Relaxed structures from a DFT study of SiH3(NiPr2) adsorbed on dried amorphous SiO2, with strained, exposed Si and 1.4 free OH per nm²

They can include metastable forms and reference structures, such as a clean host or a free molecule. Learned potentials proposed many of the starting structures, and made any amorphous part.

A slab (C6H25NO58Si30), relaxed in r2SCAN+rVV10 with the first 34 atoms held:
120
Lattice="12.0481 0 0 -0.1842 12.0409 0 0 0 31" pbc="T T F"
H 6.495 8.504 5
H 1.397 2.37 5.221
H 5.891 4.253 5.189
H 11.44 11.547 5.236
O 0.269 11.591 5.618
O 0.771 2.226 5.933
O 8.161 3.645 6.092
H 10.633 4.226 6.212
Si 6.606 3.958 6.436
Si 6.571 8.685 6.449
Si 0.771 0.764 6.654
O 7.192 10.182 6.744
H 2.94 4.14 6.884
Si 9.444 3.98 7.027
O 5.941 2.668 7.147
O 7.549 7.546 7.092
O 5.076 8.57 7.086
O 2.237 0.405 7.21
O 6.488 5.182 7.481
O 9.145 0.083 7.704
O 11.695 0.874 7.784
O 9.067 5.368 7.81
O 3.884 10.753 7.875
O 9.703 2.679 7.951
Si 7.654 6.183 7.968
Si 7.948 10.878 8
Si 3.326 0.06 8.346
Si 10.2 1.178 8.301
Si 4.285 9.267 8.312
O 8.806 9.659 8.647
O 2.967 8.441 8.835
O 6.863 11.426 9.101
O 5.329 9.28 9.562
O 2.308 11.819 9.685
Si 2.983 4.278 8.365
O 3.052 5.872 8.542
Si 5.352 2.5 8.629
O 4.485 1.141 8.657
O 4.347 3.692 9.015
O 1.756 3.611 9.219
O 7.379 6.417 9.547
O 6.665 2.632 9.553
Si 2.863 7.041 9.609
O 10.414 1.052 9.883
Si 9.16 9.513 10.245
O 1.412 6.81 10.302
O 10.645 10.052 10.554
O 9.193 3.209 10.685
O 4.101 7.121 10.668
Si 7.119 11.618 10.688
Si 7.713 2.545 10.757
Si 1.362 3.285 10.773
O 9.021 7.993 10.775
O 8.068 0.975 10.942
O 11.814 3.088 10.892
Si 10.462 2.209 11.019
Si 7.734 7.031 10.999
Si 5.046 8.427 10.953
O 8.068 10.38 11.079
Si 2.04 0.275 11.162
O 2.106 1.913 11.259
O 0.329 11.862 11.435
O 6.453 7.89 11.527
O 1.764 4.603 11.685
O 5.844 11.795 11.68
Si 1.2 6.142 11.766
Si 11.345 10.683 11.878
O 4.29 9.363 12.024
O 6.998 3.123 12.061
O 8.056 5.914 12.123
O 11.729 6.105 12.346
O 2.827 11.626 12.271
O 10.355 1.499 12.446
O 0.259 9.5 12.476
O 1.946 7.241 12.741
O 10.19 11.177 12.902
Si 3.616 10.428 13.037
Si 6.298 0.04 13.3
Si 1.199 8.559 13.393
Si 9.445 0.484 13.454
O 7.723 11.714 13.479
H 0.303 0.789 13.555
Si 7.351 2.753 13.599
Si 8.223 5.738 13.738
O 6.153 1.597 13.863
Si 11.379 6.337 13.935
O 2.459 9.541 13.877
O 4.859 11.144 13.891
O 8.673 1.946 14.011
O 9.788 6.071 14.118
O 7.614 4.27 14.211
H 6.48 6.977 14.372
O 0.061 7.788 14.358
H 1.165 1.98 14.506
C 0.52 1.101 14.57
O 7.418 6.89 14.55
H 10.842 2.333 14.782
H 8.784 10.072 14.767
H 11.204 10.776 14.815
O 0.027 5.199 14.879
H 1.083 0.318 15.08
H 0.915 5.406 15.177
N 10.209 0.402 15.28
C 11.311 1.507 15.319
C 10.546 11.038 15.64
H 9.829 9.032 15.723
C 9.4 10.033 15.662
H 7.576 0.307 16.002
Si 8.846 0.922 16.41
H 8.762 2.384 16.543
H 0.157 2.974 16.544
H 8.762 10.166 16.54
C 11.677 2.033 16.707
C 11.353 10.931 16.928
H 0.264 11.439 16.873
H 11.561 9.87 17.077
H 0.286 1.367 17.26
H 10.818 2.271 17.333
H 9.199 0.376 17.741
H 10.813 11.287 17.804

A slab (C6H25NO58Si30), relaxed in r2SCAN+rVV10 with the first 34 atoms held:
120
Lattice="12.0481 0 0 -0.1842 12.0409 0 0 0 31" pbc="T T F"
H 6.495 8.504 5
H 1.397 2.37 5.221
H 5.891 4.253 5.189
H 11.44 11.547 5.236
O 0.269 11.591 5.618
O 0.771 2.226 5.933
O 8.161 3.645 6.092
H 10.633 4.226 6.212
Si 6.606 3.958 6.436
Si 6.571 8.685 6.449
Si 0.771 0.764 6.654
O 7.192 10.182 6.744
H 2.94 4.14 6.884
Si 9.444 3.98 7.027
O 5.941 2.668 7.147
O 7.549 7.546 7.092
O 5.076 8.57 7.086
O 2.237 0.405 7.21
O 6.488 5.182 7.481
O 9.145 0.083 7.704
O 11.695 0.874 7.784
O 9.067 5.368 7.81
O 3.884 10.753 7.875
O 9.703 2.679 7.951
Si 7.654 6.183 7.968
Si 7.948 10.878 8
Si 3.326 0.06 8.346
Si 10.2 1.178 8.301
Si 4.285 9.267 8.312
O 8.806 9.659 8.647
O 2.967 8.441 8.835
O 6.863 11.426 9.101
O 5.329 9.28 9.562
O 2.308 11.819 9.685
Si 2.983 4.279 8.364
O 3.055 5.873 8.54
Si 5.352 2.5 8.629
O 4.485 1.141 8.657
O 4.346 3.691 9.014
O 1.755 3.615 9.22
O 7.377 6.418 9.546
O 6.663 2.633 9.555
Si 2.863 7.041 9.608
O 10.414 1.052 9.884
Si 9.159 9.514 10.245
O 1.413 6.808 10.301
O 10.645 10.052 10.555
O 9.193 3.209 10.683
O 4.1 7.122 10.668
Si 7.118 11.619 10.688
Si 7.713 2.545 10.757
Si 1.361 3.286 10.773
O 9.02 7.994 10.774
O 8.068 0.975 10.941
O 11.814 3.086 10.892
Si 10.461 2.208 11.02
Si 7.734 7.031 10.998
Si 5.046 8.427 10.953
O 8.067 10.38 11.078
Si 2.039 0.276 11.162
O 2.107 1.914 11.257
O 0.327 11.864 11.436
O 6.452 7.889 11.528
O 1.763 4.603 11.687
O 5.843 11.797 11.678
Si 1.199 6.143 11.765
Si 11.345 10.684 11.878
O 4.29 9.364 12.024
O 7.001 3.125 12.062
O 8.056 5.913 12.121
O 11.728 6.106 12.345
O 2.825 11.627 12.271
O 10.352 1.5 12.447
O 0.259 9.502 12.477
O 1.945 7.242 12.739
O 10.189 11.177 12.902
Si 3.615 10.429 13.037
Si 6.296 0.043 13.298
Si 1.199 8.559 13.393
Si 9.443 0.483 13.455
O 7.72 11.714 13.477
H 0.305 0.791 13.566
Si 7.351 2.755 13.601
Si 8.223 5.739 13.736
O 6.152 1.599 13.861
Si 11.379 6.337 13.935
O 2.459 9.541 13.877
O 4.858 11.146 13.89
O 8.671 1.946 14.014
O 9.788 6.071 14.118
O 7.616 4.272 14.212
H 6.492 7.019 14.32
O 0.061 7.788 14.357
H 1.162 1.973 14.534
O 7.416 6.895 14.542
C 0.515 1.095 14.585
H 10.836 2.324 14.792
H 8.779 10.064 14.757
H 11.196 10.768 14.817
O 0.026 5.197 14.877
H 1.072 0.307 15.093
H 0.914 5.402 15.178
N 10.2 0.392 15.282
C 11.301 1.498 15.33
C 10.536 11.027 15.64
H 9.818 9.021 15.717
C 9.39 10.023 15.655
H 7.564 0.294 15.993
Si 8.832 0.908 16.407
H 8.746 2.369 16.544
H 8.747 10.155 16.53
H 0.127 2.968 16.568
C 11.66 2.019 16.721
C 11.338 10.918 16.931
H 0.246 11.432 16.883
H 11.551 9.858 17.077
H 0.277 1.356 17.269
H 10.797 2.239 17.349
H 9.18 0.358 17.738
H 10.792 11.269 17.806

A slab (C6H25NO58Si30), relaxed in r2SCAN+rVV10 with the first 34 atoms held:
120
Lattice="12.0481 0 0 -0.1842 12.0409 0 0 0 31" pbc="T T F"
H 6.495 8.504 5
H 1.397 2.37 5.221
H 5.891 4.253 5.189
H 11.44 11.547 5.236
O 0.269 11.591 5.618
O 0.771 2.226 5.933
O 8.161 3.645 6.092
H 10.633 4.226 6.212
Si 6.606 3.958 6.436
Si 6.571 8.685 6.449
Si 0.771 0.764 6.654
O 7.192 10.182 6.744
H 2.94 4.14 6.884
Si 9.444 3.98 7.027
O 5.941 2.668 7.147
O 7.549 7.546 7.092
O 5.076 8.57 7.086
O 2.237 0.405 7.21
O 6.488 5.182 7.481
O 9.145 0.083 7.704
O 11.695 0.874 7.784
O 9.067 5.368 7.81
O 3.884 10.753 7.875
O 9.703 2.679 7.951
Si 7.654 6.183 7.968
Si 7.948 10.878 8
Si 3.326 0.06 8.346
Si 10.2 1.178 8.301
Si 4.285 9.267 8.312
O 8.806 9.659 8.647
O 2.967 8.441 8.835
O 6.863 11.426 9.101
O 5.329 9.28 9.562
O 2.308 11.819 9.685
Si 2.985 4.281 8.364
O 3.06 5.875 8.539
Si 5.352 2.5 8.629
O 4.486 1.141 8.657
O 4.347 3.691 9.014
O 1.756 3.618 9.219
O 7.376 6.418 9.546
O 6.663 2.631 9.558
Si 2.862 7.041 9.61
O 10.416 1.052 9.884
Si 9.16 9.512 10.245
O 1.413 6.799 10.301
O 10.647 10.049 10.55
O 9.197 3.209 10.683
O 4.099 7.123 10.669
Si 7.12 11.619 10.687
Si 7.717 2.544 10.756
Si 1.365 3.291 10.773
O 9.018 7.993 10.776
O 8.073 0.974 10.942
O 11.817 3.088 10.895
Si 10.466 2.209 11.019
Si 7.728 7.034 10.997
Si 5.042 8.43 10.954
O 8.069 10.38 11.078
Si 2.039 0.279 11.16
O 2.108 1.916 11.255
O 0.324 11.871 11.43
O 6.451 7.897 11.525
O 1.766 4.604 11.689
O 5.844 11.802 11.676
Si 1.204 6.144 11.773
Si 11.347 10.685 11.871
O 4.287 9.371 12.021
O 7.011 3.122 12.066
O 8.043 5.915 12.121
O 2.821 11.632 12.273
O 11.732 6.103 12.352
O 10.358 1.508 12.453
O 0.264 9.514 12.479
O 1.946 7.259 12.728
O 10.185 11.181 12.89
Si 3.612 10.432 13.038
Si 6.294 0.045 13.296
Si 9.441 0.48 13.448
Si 1.2 8.564 13.395
O 7.72 11.718 13.474
H 0.321 0.699 13.585
Si 7.357 2.753 13.604
Si 8.209 5.747 13.736
O 6.158 1.6 13.866
Si 11.375 6.358 13.937
O 2.458 9.549 13.881
O 4.857 11.151 13.889
O 8.68 1.944 14.024
O 9.772 6.099 14.108
O 7.624 4.27 14.215
O 0.051 7.801 14.349
H 1.203 1.869 14.546
H 6.439 6.903 14.455
C 0.533 1.008 14.603
O 7.393 6.885 14.554
H 8.745 10.055 14.727
H 10.873 2.265 14.773
H 11.168 10.724 14.799
O 0.072 5.274 14.903
H 11.654 4.442 15.007
H 1.07 0.212 15.12
N 10.2 0.362 15.283
C 11.321 1.441 15.334
C 9.352 9.996 15.627
C 10.513 10.982 15.626
H 9.767 8.989 15.68
H 7.567 0.275 16.003
Si 8.838 0.883 16.414
H 8.754 2.345 16.549
H 8.708 10.127 16.501
H 0.312 2.801 16.595
C 11.666 1.967 16.728
C 11.312 10.837 16.916
H 0.224 11.346 16.887
H 11.522 9.771 17.028
H 10.807 2.356 17.272
H 0.118 1.232 17.351
H 9.2 0.337 17.743
H 10.764 11.16 17.799

A slab (C6H25NO58Si30), relaxed in r2SCAN+rVV10 with the first 34 atoms held:
120
Lattice="12.0481 0 0 -0.1842 12.0409 0 0 0 31" pbc="T T F"
H 6.495 8.504 5
H 1.397 2.37 5.221
H 5.891 4.253 5.189
H 11.44 11.547 5.236
O 0.269 11.591 5.618
O 0.771 2.226 5.933
O 8.161 3.645 6.092
H 10.633 4.226 6.212
Si 6.606 3.958 6.436
Si 6.571 8.685 6.449
Si 0.771 0.764 6.654
O 7.192 10.182 6.744
H 2.94 4.14 6.884
Si 9.444 3.98 7.027
O 5.941 2.668 7.147
O 7.549 7.546 7.092
O 5.076 8.57 7.086
O 2.237 0.405 7.21
O 6.488 5.182 7.481
O 9.145 0.083 7.704
O 11.695 0.874 7.784
O 9.067 5.368 7.81
O 3.884 10.753 7.875
O 9.703 2.679 7.951
Si 7.654 6.183 7.968
Si 7.948 10.878 8
Si 3.326 0.06 8.346
Si 10.2 1.178 8.301
Si 4.285 9.267 8.312
O 8.806 9.659 8.647
O 2.967 8.441 8.835
O 6.863 11.426 9.101
O 5.329 9.28 9.562
O 2.308 11.819 9.685
Si 2.977 4.293 8.355
O 3.057 5.886 8.526
Si 5.341 2.506 8.634
O 4.482 1.144 8.652
O 4.335 3.699 9.005
O 1.744 3.636 9.204
O 6.594 2.642 9.646
O 7.4 6.401 9.555
Si 2.862 7.043 9.608
O 10.467 1.079 9.869
O 1.412 6.805 10.296
Si 9.113 9.52 10.275
O 9.169 3.243 10.552
O 4.1 7.12 10.664
O 10.529 10.166 10.717
Si 7.075 11.617 10.681
Si 7.733 2.513 10.76
Si 1.373 3.322 10.763
O 9.02 7.991 10.784
O 8.118 0.935 10.86
Si 10.459 2.297 10.924
O 11.814 3.161 10.886
Si 7.743 7.004 11.021
Si 5.055 8.416 10.953
O 7.96 10.335 11.082
Si 2.033 0.295 11.16
O 2.097 1.934 11.231
O 6.457 7.87 11.517
O 0.318 11.913 11.496
O 5.798 11.912 11.648
O 1.8 4.624 11.676
Si 1.224 6.163 11.778
O 4.308 9.38 12.01
Si 11.342 10.755 11.999
O 7.204 2.957 12.194
O 8.067 5.891 12.153
O 10.223 1.585 12.336
O 2.834 11.645 12.252
O 11.763 6.102 12.369
O 0.235 9.549 12.536
O 1.96 7.303 12.708
Si 3.615 10.439 13.015
O 10.269 11.32 13.138
Si 9.339 0.508 13.223
H 4.724 5.711 13.168
Si 6.274 0.06 13.281
O 7.707 11.697 13.314
Si 1.202 8.583 13.413
Si 7.54 2.636 13.752
Si 8.255 5.702 13.778
O 2.467 9.574 13.864
O 4.858 11.162 13.866
O 6.271 1.55 13.998
Si 11.406 6.361 13.959
O 9.808 6.131 14.104
O 8.828 1.731 14.242
O 7.865 4.154 14.272
H 2.84 4.84 14.416
Si 4.31 5.053 14.431
O 0.085 7.801 14.363
H 4.969 3.733 14.552
O 7.333 6.713 14.605
H 4.142 7.67 14.651
O 0.113 5.292 14.925
H 11.75 4.429 15.02
H 6.478 6.42 15.026
N 4.871 6.068 15.742
C 4.272 7.436 15.716
H 6.173 8.493 15.785
H 2.196 6.79 15.949
H 4.76 9.474 16.199
H 2.485 8.507 16.273
C 5.213 8.486 16.299
C 2.899 7.504 16.383
H 6.508 3.997 16.587
H 3.988 3.577 16.84
C 5.013 5.476 17.102
H 7.182 5.551 17.085
C 6.383 4.835 17.276
H 2.913 4.905 17.301
H 5.389 8.316 17.364
C 3.906 4.481 17.451
H 2.973 7.303 17.454
H 4.947 6.311 17.804
H 6.493 4.451 18.292
H 3.993 4.174 18.495

A slab (C6H25NO58Si30), relaxed in r2SCAN+rVV10 with the first 34 atoms held:
120
Lattice="12.0481 0 0 -0.1842 12.0409 0 0 0 31" pbc="T T F"
H 6.495 8.504 5
H 1.397 2.37 5.221
H 5.891 4.253 5.189
H 11.44 11.547 5.236
O 0.269 11.591 5.618
O 0.771 2.226 5.933
O 8.161 3.645 6.092
H 10.633 4.226 6.212
Si 6.606 3.958 6.436
Si 6.571 8.685 6.449
Si 0.771 0.764 6.654
O 7.192 10.182 6.744
H 2.94 4.14 6.884
Si 9.444 3.98 7.027
O 5.941 2.668 7.147
O 7.549 7.546 7.092
O 5.076 8.57 7.086
O 2.237 0.405 7.21
O 6.488 5.182 7.481
O 9.145 0.083 7.704
O 11.695 0.874 7.784
O 9.067 5.368 7.81
O 3.884 10.753 7.875
O 9.703 2.679 7.951
Si 7.654 6.183 7.968
Si 7.948 10.878 8
Si 3.326 0.06 8.346
Si 10.2 1.178 8.301
Si 4.285 9.267 8.312
O 8.806 9.659 8.647
O 2.967 8.441 8.835
O 6.863 11.426 9.101
O 5.329 9.28 9.562
O 2.308 11.819 9.685
Si 2.93 4.275 8.345
O 2.956 5.875 8.457
O 4.481 1.157 8.656
Si 5.338 2.531 8.667
O 4.304 3.72 8.988
O 1.707 3.606 9.205
O 7.359 6.447 9.53
Si 2.849 7.017 9.563
O 6.48 2.71 9.829
O 10.4 1.07 9.878
O 1.414 6.808 10.289
Si 9.153 9.556 10.261
O 4.156 7.003 10.544
O 9.08 3.24 10.614
O 9.03 8.026 10.742
O 10.58 10.161 10.705
Si 7.06 11.596 10.677
Si 1.319 3.285 10.763
O 8.003 0.95 10.898
Si 10.375 2.283 10.944
Si 7.648 2.528 10.944
O 11.758 3.109 10.897
Si 5.02 8.35 10.892
Si 7.742 7.072 10.963
O 8.022 10.373 11.087
Si 2.055 0.266 11.18
O 2.077 1.911 11.228
O 6.437 7.887 11.524
O 0.345 11.874 11.542
O 5.745 11.726 11.611
O 1.717 4.604 11.665
Si 1.211 6.164 11.767
O 4.089 9.225 11.859
O 8.137 5.957 12.047
Si 11.354 10.721 12.027
O 10.107 1.562 12.349
O 2.872 11.595 12.263
O 11.764 6.18 12.392
O 7.324 2.846 12.502
H 3.947 3.285 12.545
O 0.221 9.491 12.566
O 1.99 7.271 12.694
H 4.219 5 12.911
Si 3.587 10.291 12.958
O 10.245 11.282 13.14
Si 5.991 11.85 13.244
Si 9.308 0.462 13.281
C 4.281 3.985 13.312
O 7.639 11.72 13.34
Si 1.244 8.552 13.422
H 5.33 3.778 13.521
Si 8.564 5.802 13.607
H 1.255 1.227 13.686
O 4.94 10.703 13.785
O 9.051 4.268 13.884
O 2.471 9.526 13.89
O 5.683 1.143 13.995
H 0.843 2.922 13.97
Si 8.074 2.946 13.98
Si 11.402 6.514 13.968
O 9.806 6.779 13.98
H 6.598 6.684 14.242
O 8.927 1.604 14.425
H 2.424 4.173 14.351
C 0.985 1.951 14.452
O 0.239 7.799 14.47
C 3.447 3.862 14.582
O 7.293 6.106 14.561
H 0.024 1.651 14.88
H 11.227 4.513 14.892
O 11.809 5.278 14.933
N 3.365 2.455 15.03
H 7.082 3.219 15.007
Si 4.737 1.488 15.334
H 3.944 5.842 15.29
C 2.051 2.007 15.543
C 4.001 4.81 15.648
H 4.229 0.216 15.89
H 2.202 0.981 15.893
H 5.051 4.588 15.857
H 5.704 2.108 16.266
H 1.336 3.855 16.45
H 3.444 4.747 16.581
C 1.562 2.826 16.737
H 0.645 2.386 17.136
H 2.308 2.841 17.533

A slab (C6H25NO58Si30), relaxed in r2SCAN+rVV10 with the first 34 atoms held:
120
Lattice="12.0481 0 0 -0.1842 12.0409 0 0 0 31" pbc="T T F"
H 6.495 8.504 5
H 1.397 2.37 5.221
H 5.891 4.253 5.189
H 11.44 11.547 5.236
O 0.269 11.591 5.618
O 0.771 2.226 5.933
O 8.161 3.645 6.092
H 10.633 4.226 6.212
Si 6.606 3.958 6.436
Si 6.571 8.685 6.449
Si 0.771 0.764 6.654
O 7.192 10.182 6.744
H 2.94 4.14 6.884
Si 9.444 3.98 7.027
O 5.941 2.668 7.147
O 7.549 7.546 7.092
O 5.076 8.57 7.086
O 2.237 0.405 7.21
O 6.488 5.182 7.481
O 9.145 0.083 7.704
O 11.695 0.874 7.784
O 9.067 5.368 7.81
O 3.884 10.753 7.875
O 9.703 2.679 7.951
Si 7.654 6.183 7.968
Si 7.948 10.878 8
Si 3.326 0.06 8.346
Si 10.2 1.178 8.301
Si 4.285 9.267 8.312
O 8.806 9.659 8.647
O 2.967 8.441 8.835
O 6.863 11.426 9.101
O 5.329 9.28 9.562
O 2.308 11.819 9.685
Si 3.092 4.312 8.329
O 3.15 5.903 8.5
Si 5.374 2.486 8.63
O 4.471 1.153 8.662
O 4.438 3.73 9.014
O 1.876 3.614 9.131
O 6.692 2.55 9.546
O 7.338 6.402 9.543
Si 2.863 7.034 9.587
O 10.437 1.145 9.894
O 1.387 6.758 10.203
Si 9.076 9.459 10.261
O 11.793 3.376 10.454
Si 1.354 3.352 10.638
O 10.528 10.049 10.595
O 9.129 3.24 10.7
O 4.061 7.129 10.685
Si 7.093 11.579 10.717
Si 7.716 2.436 10.761
O 8.957 7.937 10.793
O 8.139 0.884 10.911
Si 10.55 2.445 10.854
Si 7.661 6.974 11.02
Si 4.997 8.439 10.967
Si 1.945 0.299 11.105
O 7.976 10.296 11.119
O 1.94 1.934 11.195
O 0.246 11.849 11.274
O 6.399 7.872 11.546
O 1.754 4.603 11.622
Si 1.139 6.122 11.68
Si 11.321 10.704 11.835
O 5.868 11.767 11.78
O 4.2 9.397 12.001
O 6.946 2.859 12.092
O 7.943 5.818 12.121
O 11.655 6.046 12.222
O 2.631 11.601 12.244
O 10.859 1.996 12.372
O 0.142 9.499 12.467
O 1.836 7.248 12.64
O 10.305 11.444 12.884
Si 3.382 10.382 13.008
Si 10.276 0.928 13.444
Si 1.052 8.497 13.356
Si 5.869 11.872 13.442
Si 7.474 2.403 13.558
O 8.745 1.4 13.685
Si 8.2 5.448 13.703
Si 11.32 6.233 13.828
H 8.629 8.958 13.94
O 2.29 9.475 13.854
O 4.474 11.173 13.932
O 6.252 1.373 14.006
O 9.733 5.95 14.017
O 7.098 10.995 13.993
O 7.97 3.862 14.128
O -0.081 7.7 14.267
H 6.793 7.068 14.418
H 6.252 8.711 14.427
H 11.017 1.063 14.702
H 11.855 4.259 14.733
O 0.107 5.17 14.727
O 7.149 6.205 14.66
Si 7.474 9.544 14.655
H 10.338 10.038 15.291
H 9.605 7.616 15.974
N 7.783 9.647 16.314
C 10.168 10.329 16.33
H 9.874 11.38 16.352
H 5.78 10.122 16.487
H 7.214 0.168 16.843
H 11.118 10.222 16.861
C 9.495 7.99 16.992
C 9.088 9.46 16.968
C 6.657 10.097 17.149
H 8.735 7.384 17.487
H 10.448 7.854 17.508
C 6.862 11.518 17.672
H 6.156 8.116 17.866
H 8.968 9.795 18.002
H 5.986 11.852 18.23
C 6.341 9.112 18.271
H 7.723 11.572 18.343
H 5.455 9.435 18.821
H 7.165 9.045 18.984
